Relaxed structures from a DFT study of Sb on Si's site at the antiphase boundary on (110) in SiC (F-43m)

They can include metastable forms and reference structures, such as a clean host or a free molecule. Learned potentials proposed many of the starting structures, and made any amorphous part.

A guest at one site (C176SbSi175, charge +1), relaxed in r2SCAN:
352
Lattice="6.1609 -8.7129 0 6.1609 8.7129 0 0 0 34.0665" pbc="T T T"
Si 7.701 -6.326 0.599
Si 4.622 -1.974 0.643
Si 10.78 -1.974 0.643
C 3.087 -0.897 0.648
C 6.155 7.816 0.648
Si 4.616 -6.33 0.657
C 6.161 -5.24 0.674
Si 1.54 -1.98 0.651
Si 7.701 -1.97 0.656
C 6.161 -0.883 0.671
C 9.242 -0.883 0.671
Si 4.625 2.383 0.657
Si 7.701 2.383 0.661
C 3.08 3.473 0.674
C 6.161 3.475 0.674
C 9.241 3.475 0.674
C 1.54 1.193 2.055
Si 6.129 -8.547 2.185
Si 3.074 -4.144 2.212
Si 6.135 -4.108 2.185
Si 9.268 -4.108 2.185
C 7.701 -3.06 2.203
C 4.605 -3.04 2.192
Si 3.113 0.166 2.185
Si 6.166 0.204 2.214
Si 9.236 0.204 2.214
C 4.62 1.297 2.202
C 7.701 1.297 2.203
C 10.782 1.297 2.202
Si 6.168 4.568 2.212
C 4.637 5.673 2.192
C 7.701 5.66 2.2
Si 4.564 -6.332 3.739
Sb 7.701 -6.334 3.733
Si 1.54 -1.973 3.738
Si 4.62 -1.965 3.738
Si 7.701 -1.969 3.74
Si 10.783 -1.965 3.738
Si 4.677 2.381 3.739
Si 7.701 2.384 3.738
C 6.023 -5.141 3.778
C 3.078 -0.876 3.774
C 6.161 -0.883 3.775
C 9.241 -0.883 3.775
C 6.18 3.481 3.774
C 9.222 3.481 3.774
C 3.218 3.572 3.778
C 6.164 7.837 3.774
Si 3.073 -4.14 5.336
C 7.701 -3.062 5.256
C 4.603 -3.04 5.264
Si 6.166 0.209 5.333
Si 9.237 0.209 5.334
C 4.62 1.296 5.256
C 7.701 1.296 5.254
C 10.783 1.296 5.256
Si 6.168 4.573 5.336
C 4.638 5.672 5.264
C 7.701 5.658 5.257
Si 6.129 -8.542 5.365
Si 6.134 -4.102 5.366
Si 9.268 -4.102 5.366
Si 3.113 0.171 5.365
C 1.54 1.2 5.41
Si 4.616 -6.338 6.791
Si 1.54 -1.99 6.796
Si 4.625 -1.984 6.805
Si 7.701 -1.978 6.793
Si 10.778 -1.985 6.805
Si 4.625 2.375 6.791
Si 7.701 2.374 6.787
Si 7.701 -6.326 6.858
C 6.156 -5.238 6.917
C 3.088 -0.903 6.938
C 6.161 -0.885 6.914
C 9.242 -0.885 6.914
C 3.085 3.475 6.917
C 6.162 3.471 6.912
C 9.24 3.471 6.912
C 6.154 7.81 6.938
C 6.163 -4.557 8.41
C 3.081 -0.199 8.41
C 6.161 -0.199 8.401
C 9.241 -0.199 8.401
C 3.078 4.156 8.41
C 6.16 4.155 8.401
C 9.243 4.155 8.401
C 6.16 8.514 8.41
Si 4.623 -3.468 8.545
Si 7.701 -3.461 8.543
Si 4.622 0.893 8.541
Si 7.701 0.895 8.536
Si 10.781 0.893 8.541
Si 4.619 5.245 8.545
Si 7.701 5.245 8.541
Si 1.54 0.887 8.57
Si 6.161 -5.659 9.996
Si 3.081 -1.302 9.995
Si 6.161 -1.299 9.989
Si 9.241 -1.299 9.989
Si 3.08 3.054 9.996
Si 6.161 3.055 9.989
Si 9.241 3.055 9.989
Si 6.161 7.411 9.996
C 4.621 -2.382 10.059
C 7.701 -2.38 10.058
C 1.54 1.973 10.076
C 4.621 1.974 10.058
C 7.701 1.974 10.056
C 10.782 1.974 10.058
C 4.62 6.331 10.059
C 7.701 6.33 10.057
C 6.161 -4.559 11.536
C 3.081 -0.205 11.539
C 6.161 -0.204 11.534
C 9.241 -0.204 11.534
C 3.081 4.153 11.537
C 6.161 4.152 11.533
C 9.242 4.152 11.533
C 6.161 8.508 11.539
Si 4.621 -3.474 11.577
Si 7.701 -3.473 11.577
Si 1.54 0.88 11.588
Si 4.621 0.882 11.577
Si 7.701 0.883 11.575
Si 10.782 0.882 11.577
Si 4.621 5.239 11.577
Si 7.701 5.238 11.576
Si 6.161 -5.654 13.093
C 4.621 -2.385 13.104
C 7.701 -2.385 13.103
Si 3.081 -1.299 13.094
Si 6.161 -1.298 13.091
Si 9.241 -1.298 13.091
C 1.54 1.972 13.109
C 4.621 1.972 13.103
C 7.701 1.972 13.102
C 10.782 1.972 13.103
Si 3.081 3.059 13.094
Si 6.161 3.059 13.091
Si 9.241 3.059 13.091
C 4.621 6.328 13.104
C 7.701 6.327 13.103
Si 6.161 7.414 13.094
C 6.161 -4.562 14.63
Si 4.621 -3.474 14.64
Si 7.701 -3.473 14.64
C 3.081 -0.206 14.63
C 6.161 -0.206 14.629
C 9.242 -0.206 14.628
Si 1.54 0.882 14.644
Si 4.621 0.883 14.64
Si 7.701 0.883 14.639
Si 10.782 0.883 14.64
C 3.081 4.151 14.63
C 6.161 4.15 14.629
C 9.242 4.15 14.629
Si 4.621 5.239 14.64
Si 7.701 5.239 14.64
C 6.161 8.507 14.63
Si 6.161 -5.653 16.176
C 4.621 -2.385 16.172
C 7.701 -2.385 16.172
Si 3.081 -1.297 16.176
Si 6.161 -1.297 16.175
Si 9.242 -1.297 16.175
C 1.54 1.972 16.174
C 4.621 1.971 16.172
C 7.701 1.971 16.171
C 10.782 1.971 16.172
Si 3.081 3.059 16.176
Si 6.161 3.059 16.175
Si 9.242 3.059 16.175
C 4.621 6.328 16.172
C 7.701 6.328 16.172
Si 6.161 7.416 16.176
C 6.161 -4.563 17.715
Si 4.621 -3.474 17.71
Si 7.701 -3.474 17.71
C 3.081 -0.206 17.715
C 6.161 -0.206 17.714
C 9.242 -0.206 17.714
Si 1.54 0.882 17.711
Si 4.621 0.882 17.71
Si 7.701 0.883 17.709
Si 10.782 0.882 17.71
C 3.081 4.15 17.715
C 6.161 4.15 17.714
C 9.242 4.15 17.714
Si 4.621 5.239 17.71
Si 7.701 5.239 17.71
C 6.161 8.507 17.715
C 4.621 -2.385 19.241
C 7.701 -2.385 19.241
C 1.54 1.971 19.241
C 4.621 1.971 19.241
C 7.701 1.971 19.24
C 10.782 1.971 19.241
C 4.621 6.328 19.241
C 7.701 6.327 19.241
Si 6.161 -5.655 19.258
Si 3.081 -1.298 19.258
Si 6.161 -1.298 19.258
Si 9.242 -1.298 19.258
Si 3.081 3.058 19.258
Si 6.161 3.058 19.258
Si 9.242 3.058 19.258
Si 6.161 7.415 19.258
C 6.161 -4.561 20.808
Si 4.621 -3.475 20.772
Si 7.701 -3.475 20.772
C 3.081 -0.205 20.808
C 6.161 -0.205 20.808
C 9.241 -0.205 20.808
Si 1.54 0.881 20.772
Si 4.621 0.882 20.772
Si 7.701 0.882 20.772
Si 10.782 0.882 20.772
C 3.081 4.152 20.808
C 6.161 4.152 20.808
C 9.241 4.152 20.808
Si 4.621 5.238 20.772
Si 7.701 5.238 20.772
C 6.161 8.508 20.808
C 4.621 -2.383 22.284
C 7.701 -2.382 22.284
C 1.54 1.974 22.284
C 4.621 1.974 22.284
C 7.701 1.974 22.284
C 10.782 1.974 22.284
C 4.621 6.33 22.284
C 7.701 6.33 22.284
Si 6.161 -5.658 22.358
Si 3.08 -1.302 22.358
Si 6.161 -1.302 22.358
Si 9.241 -1.302 22.358
Si 3.08 3.055 22.358
Si 6.161 3.055 22.358
Si 9.241 3.055 22.358
Si 6.161 7.411 22.358
Si 4.621 -3.465 23.805
Si 7.701 -3.465 23.805
Si 1.54 0.891 23.804
Si 4.621 0.891 23.806
Si 7.701 0.891 23.806
Si 10.782 0.891 23.806
Si 4.621 5.248 23.805
Si 7.701 5.248 23.805
C 6.161 -4.558 23.937
C 3.08 -0.201 23.937
C 6.161 -0.201 23.938
C 9.241 -0.201 23.938
C 3.08 4.155 23.937
C 6.161 4.155 23.938
C 9.241 4.155 23.938
C 6.161 8.511 23.937
C 6.161 -5.245 25.422
C 3.081 -0.889 25.422
C 6.161 -0.889 25.423
C 9.241 -0.889 25.423
C 3.08 3.468 25.422
C 6.161 3.467 25.423
C 9.241 3.467 25.423
C 6.161 7.824 25.422
Si 4.621 -6.339 25.55
Si 7.701 -6.339 25.547
Si 1.54 -1.983 25.549
Si 4.621 -1.982 25.549
Si 7.701 -1.982 25.55
Si 10.782 -1.982 25.549
Si 4.621 2.374 25.55
Si 7.701 2.374 25.55
Si 6.161 -8.502 26.995
Si 3.081 -4.146 26.997
Si 6.161 -4.145 26.997
Si 9.241 -4.145 26.997
Si 3.081 0.211 26.995
Si 6.161 0.211 26.998
Si 9.241 0.211 26.998
Si 6.161 4.567 26.997
C 4.621 -3.065 27.075
C 7.701 -3.064 27.076
C 1.54 1.292 27.072
C 4.621 1.292 27.076
C 7.701 1.292 27.077
C 10.782 1.292 27.076
C 4.621 5.648 27.075
C 7.701 5.648 27.076
C 3.081 -0.887 28.55
C 6.161 7.826 28.55
Si 4.621 -6.328 28.583
Si 7.701 -6.329 28.577
C 6.161 -5.242 28.551
Si 1.54 -1.973 28.582
Si 4.621 -1.972 28.582
Si 7.701 -1.971 28.584
Si 10.781 -1.972 28.582
C 6.161 -0.886 28.553
C 9.242 -0.886 28.553
Si 4.621 2.384 28.583
Si 7.701 2.384 28.584
C 3.08 3.471 28.551
C 6.161 3.47 28.553
C 9.242 3.47 28.553
Si 6.16 -8.507 30.093
Si 3.081 -4.15 30.098
Si 6.161 -4.148 30.096
Si 9.242 -4.148 30.096
C 4.621 -3.062 30.119
C 7.701 -3.061 30.121
Si 3.081 0.206 30.093
Si 6.161 0.208 30.099
Si 9.241 0.208 30.099
C 1.54 1.293 30.11
C 4.62 1.294 30.121
C 7.701 1.295 30.122
C 10.782 1.294 30.121
Si 6.161 4.563 30.098
C 4.621 5.651 30.119
C 7.701 5.65 30.12
Si 4.62 -6.33 31.647
Si 7.701 -6.33 31.628
C 6.162 -5.242 31.644
Si 1.54 -1.975 31.646
Si 4.622 -1.975 31.645
Si 7.701 -1.972 31.648
Si 10.78 -1.975 31.645
C 3.081 -0.886 31.642
C 6.161 -0.883 31.649
C 9.242 -0.883 31.649
Si 4.621 2.383 31.647
Si 7.701 2.383 31.649
C 3.08 3.471 31.644
C 6.161 3.472 31.648
C 9.242 3.472 31.648
C 6.16 7.826 31.642
Si 6.158 -8.508 33.173
Si 3.081 -4.153 33.185
Si 6.162 -4.15 33.178
Si 9.24 -4.15 33.178
C 4.623 -3.066 33.187
C 7.701 -3.061 33.193
Si 3.084 0.205 33.173
Si 6.162 0.208 33.186
Si 9.24 0.208 33.186
C 1.54 1.292 33.161
C 4.621 1.296 33.193
C 7.701 1.297 33.194
C 10.782 1.296 33.193
Si 6.161 4.56 33.185
C 4.618 5.646 33.187
C 7.701 5.648 33.189

A guest at one site (C176SbSi175, charge +1), relaxed in r2SCAN:
352
Lattice="6.1609 -8.7129 0 6.1609 8.7129 0 0 0 34.0665" pbc="T T T"
C 6.161 7.736 0.535
Si 4.595 -6.288 0.633
Si 7.727 -6.288 0.633
Si 1.572 -2.011 0.637
Si 10.75 -2.011 0.637
C 6.161 -5.238 0.675
Si 4.626 -1.976 0.664
Si 7.696 -1.976 0.664
C 3.08 -0.881 0.676
C 6.161 -0.882 0.676
C 9.242 -0.881 0.676
Si 4.628 2.388 0.661
Si 7.694 2.388 0.662
C 3.097 3.495 0.665
C 6.161 3.482 0.673
C 9.225 3.495 0.665
Sb 6.161 -8.508 2.23
Si 3.08 -4.143 2.222
Si 6.161 -4.145 2.221
Si 9.242 -4.143 2.222
C 4.621 -3.059 2.206
C 7.701 -3.059 2.206
Si 3.137 0.205 2.222
Si 6.161 0.208 2.222
Si 9.185 0.205 2.222
C 4.64 1.306 2.206
C 7.681 1.306 2.206
C 1.679 1.397 2.205
C 10.643 1.397 2.205
Si 6.161 4.563 2.223
C 4.624 5.66 2.207
C 7.698 5.66 2.207
Si 4.626 -1.976 3.746
Si 7.696 -1.976 3.746
Si 4.628 2.389 3.749
Si 7.694 2.389 3.748
Si 4.594 -6.286 3.777
Si 7.728 -6.286 3.777
C 6.161 -5.239 3.777
Si 1.573 -2.013 3.776
Si 10.749 -2.013 3.776
C 3.08 -0.883 3.778
C 6.161 -0.883 3.777
C 9.242 -0.883 3.778
C 3.096 3.493 3.789
C 6.161 3.48 3.78
C 9.225 3.493 3.789
C 6.161 7.729 3.927
Si 6.161 -4.14 5.343
C 4.62 -3.062 5.26
C 7.702 -3.062 5.26
Si 3.085 0.212 5.34
Si 6.161 0.211 5.337
Si 9.237 0.212 5.34
C 1.539 1.294 5.256
C 4.621 1.295 5.256
C 7.701 1.295 5.256
C 10.782 1.294 5.256
Si 6.161 4.56 5.348
C 4.614 5.635 5.284
C 7.708 5.635 5.284
Si 6.161 -8.496 5.401
Si 3.082 -4.147 5.356
Si 9.239 -4.147 5.356
Si 4.623 -6.341 6.798
Si 7.699 -6.341 6.798
Si 1.543 -1.982 6.804
Si 4.622 -1.981 6.791
Si 7.7 -1.981 6.791
Si 10.778 -1.982 6.804
Si 4.62 2.37 6.792
Si 7.701 2.37 6.792
C 6.161 -5.244 6.915
C 3.081 -0.886 6.915
C 6.161 -0.886 6.914
C 9.241 -0.886 6.915
C 3.078 3.462 6.922
C 6.161 3.464 6.919
C 9.244 3.462 6.922
C 6.161 7.827 6.947
C 6.161 -4.557 8.401
C 3.08 -0.2 8.402
C 6.161 -0.201 8.401
C 9.242 -0.2 8.402
C 3.079 4.154 8.405
C 6.161 4.155 8.403
C 9.242 4.154 8.405
C 6.161 8.51 8.424
Si 4.62 -3.465 8.538
Si 7.701 -3.465 8.538
Si 1.539 0.889 8.546
Si 4.621 0.89 8.539
Si 7.701 0.89 8.539
Si 10.783 0.889 8.546
Si 4.62 5.246 8.544
Si 7.702 5.246 8.544
Si 6.161 -5.657 9.988
Si 3.08 -1.302 9.989
Si 6.161 -1.302 9.987
Si 9.241 -1.302 9.989
Si 3.081 3.055 9.99
Si 6.161 3.054 9.989
Si 9.241 3.055 9.99
Si 6.161 7.408 9.999
C 4.621 -2.383 10.056
C 7.701 -2.383 10.056
C 1.54 1.975 10.059
C 4.621 1.973 10.056
C 7.701 1.973 10.056
C 10.781 1.975 10.059
C 4.62 6.328 10.06
C 7.702 6.328 10.06
C 6.161 -4.561 11.533
C 3.08 -0.205 11.533
C 6.161 -0.205 11.532
C 9.241 -0.205 11.533
C 3.08 4.151 11.535
C 6.161 4.151 11.534
C 9.242 4.151 11.535
C 6.161 8.508 11.538
Si 4.621 -3.475 11.574
Si 7.701 -3.475 11.574
Si 1.54 0.882 11.576
Si 4.621 0.881 11.573
Si 7.701 0.881 11.573
Si 10.782 0.882 11.576
Si 4.62 5.237 11.577
Si 7.701 5.237 11.577
Si 6.161 -5.655 13.089
C 4.621 -2.385 13.101
C 7.701 -2.385 13.101
Si 3.08 -1.299 13.089
Si 6.161 -1.298 13.088
Si 9.241 -1.299 13.089
C 1.54 1.971 13.102
C 4.621 1.97 13.101
C 7.701 1.971 13.101
C 10.782 1.971 13.102
Si 3.08 3.058 13.09
Si 6.161 3.057 13.089
Si 9.241 3.058 13.09
C 4.621 6.327 13.103
C 7.701 6.327 13.103
Si 6.161 7.414 13.092
C 6.161 -4.563 14.627
Si 4.621 -3.474 14.637
Si 7.701 -3.474 14.637
C 3.08 -0.207 14.627
C 6.161 -0.207 14.627
C 9.241 -0.207 14.627
Si 1.54 0.882 14.638
Si 4.621 0.882 14.637
Si 7.701 0.882 14.637
Si 10.782 0.882 14.638
C 3.08 4.15 14.628
C 6.161 4.15 14.628
C 9.241 4.15 14.628
Si 4.621 5.238 14.638
Si 7.701 5.238 14.638
C 6.161 8.506 14.629
Si 6.161 -5.654 16.172
C 4.621 -2.385 16.17
C 7.701 -2.385 16.17
Si 3.08 -1.297 16.172
Si 6.161 -1.297 16.172
Si 9.241 -1.297 16.172
C 1.54 1.971 16.171
C 4.621 1.971 16.17
C 7.701 1.971 16.17
C 10.782 1.971 16.17
Si 3.08 3.059 16.173
Si 6.161 3.059 16.172
Si 9.241 3.059 16.173
C 4.621 6.327 16.171
C 7.701 6.327 16.171
Si 6.161 7.415 16.173
C 6.161 -4.563 17.713
Si 4.621 -3.474 17.707
Si 7.701 -3.474 17.707
C 3.08 -0.206 17.713
C 6.161 -0.206 17.713
C 9.241 -0.206 17.713
Si 1.54 0.882 17.707
Si 4.621 0.882 17.707
Si 7.701 0.882 17.707
Si 10.782 0.882 17.707
C 3.08 4.15 17.713
C 6.161 4.15 17.713
C 9.241 4.15 17.713
Si 4.621 5.239 17.707
Si 7.701 5.239 17.707
C 6.161 8.506 17.713
C 4.621 -2.385 19.239
C 7.701 -2.385 19.239
C 1.54 1.971 19.239
C 4.621 1.971 19.239
C 7.701 1.971 19.239
C 10.782 1.971 19.239
C 4.621 6.328 19.239
C 7.701 6.328 19.239
Si 6.161 -5.655 19.256
Si 3.08 -1.298 19.256
Si 6.161 -1.298 19.256
Si 9.241 -1.298 19.256
Si 3.08 3.058 19.256
Si 6.161 3.058 19.256
Si 9.241 3.058 19.256
Si 6.161 7.415 19.256
C 6.161 -4.561 20.807
Si 4.621 -3.475 20.77
Si 7.701 -3.475 20.77
C 3.08 -0.204 20.807
C 6.161 -0.204 20.807
C 9.241 -0.204 20.807
Si 1.54 0.882 20.77
Si 4.621 0.882 20.77
Si 7.701 0.882 20.77
Si 10.782 0.882 20.77
C 3.08 4.152 20.807
C 6.161 4.152 20.807
C 9.241 4.152 20.807
Si 4.621 5.238 20.77
Si 7.701 5.238 20.77
C 6.161 8.508 20.806
C 4.621 -2.382 22.283
C 7.701 -2.382 22.283
C 1.54 1.974 22.283
C 4.621 1.974 22.283
C 7.701 1.974 22.283
C 10.782 1.974 22.283
C 4.621 6.33 22.283
C 7.701 6.33 22.283
Si 6.161 -5.658 22.355
Si 3.08 -1.301 22.356
Si 6.161 -1.301 22.356
Si 9.241 -1.301 22.356
Si 3.08 3.055 22.355
Si 6.161 3.055 22.356
Si 9.241 3.055 22.355
Si 6.161 7.411 22.354
Si 4.621 -3.465 23.804
Si 7.701 -3.465 23.804
Si 1.54 0.892 23.803
Si 4.621 0.892 23.804
Si 7.701 0.892 23.804
Si 10.782 0.892 23.803
Si 4.621 5.248 23.803
Si 7.701 5.248 23.803
C 6.161 -4.557 23.936
C 3.08 -0.201 23.936
C 6.161 -0.201 23.937
C 9.241 -0.201 23.936
C 3.08 4.156 23.936
C 6.161 4.155 23.936
C 9.241 4.156 23.936
C 6.161 8.512 23.934
C 6.161 -5.244 25.422
C 3.08 -0.888 25.422
C 6.161 -0.888 25.422
C 9.241 -0.888 25.422
C 3.08 3.468 25.421
C 6.161 3.468 25.421
C 9.242 3.468 25.421
C 6.161 7.825 25.418
Si 4.621 -6.338 25.547
Si 7.701 -6.338 25.547
Si 1.54 -1.982 25.546
Si 4.621 -1.982 25.548
Si 7.701 -1.982 25.548
Si 10.781 -1.982 25.546
Si 4.621 2.374 25.548
Si 7.701 2.374 25.548
Si 6.161 -8.501 26.99
Si 3.081 -4.145 26.994
Si 6.161 -4.144 26.996
Si 9.241 -4.145 26.994
Si 3.08 0.212 26.996
Si 6.161 0.212 26.997
Si 9.241 0.212 26.996
Si 6.161 4.568 26.995
C 4.621 -3.063 27.076
C 7.701 -3.063 27.076
C 1.54 1.293 27.074
C 4.621 1.293 27.076
C 7.701 1.293 27.076
C 10.782 1.293 27.074
C 4.621 5.648 27.073
C 7.701 5.648 27.073
C 6.161 7.826 28.542
Si 4.62 -6.327 28.58
Si 7.701 -6.327 28.58
C 6.161 -5.24 28.552
Si 1.541 -1.972 28.578
Si 4.621 -1.971 28.583
Si 7.701 -1.971 28.583
Si 10.781 -1.972 28.578
C 3.08 -0.885 28.552
C 6.161 -0.885 28.554
C 9.242 -0.885 28.552
Si 4.621 2.385 28.582
Si 7.701 2.385 28.582
C 3.08 3.471 28.551
C 6.161 3.471 28.552
C 9.241 3.471 28.551
Si 6.161 -8.504 30.078
Si 3.082 -4.149 30.094
Si 6.161 -4.146 30.097
Si 9.24 -4.149 30.094
C 4.621 -3.06 30.122
C 7.701 -3.06 30.122
Si 3.081 0.209 30.096
Si 6.161 0.208 30.099
Si 9.241 0.209 30.097
C 1.54 1.295 30.117
C 4.621 1.295 30.121
C 7.701 1.295 30.121
C 10.782 1.295 30.117
Si 6.161 4.563 30.096
C 4.62 5.65 30.116
C 7.702 5.65 30.116
Si 4.621 -6.328 31.641
Si 7.701 -6.328 31.641
C 6.161 -5.239 31.648
Si 1.543 -1.973 31.637
Si 4.622 -1.971 31.649
Si 7.7 -1.971 31.649
Si 10.779 -1.973 31.637
C 3.08 -0.882 31.649
C 9.241 -0.882 31.649
Si 4.621 2.382 31.648
Si 7.701 2.382 31.648
C 3.078 3.47 31.644
C 6.161 3.47 31.646
C 9.244 3.47 31.644
C 6.161 7.828 31.619
C 6.161 -0.881 31.651
Si 6.161 -8.5 33.13
Si 3.081 -4.149 33.173
Si 6.161 -4.145 33.184
Si 9.241 -4.149 33.173
C 4.62 -3.059 33.193
C 7.701 -3.059 33.193
Si 3.085 0.207 33.187
Si 6.161 0.207 33.191
Si 9.237 0.207 33.187
C 1.54 1.297 33.195
C 4.621 1.298 33.196
C 7.701 1.298 33.196
C 10.782 1.297 33.195
Si 6.161 4.557 33.181
C 4.615 5.641 33.173
C 7.707 5.641 33.173
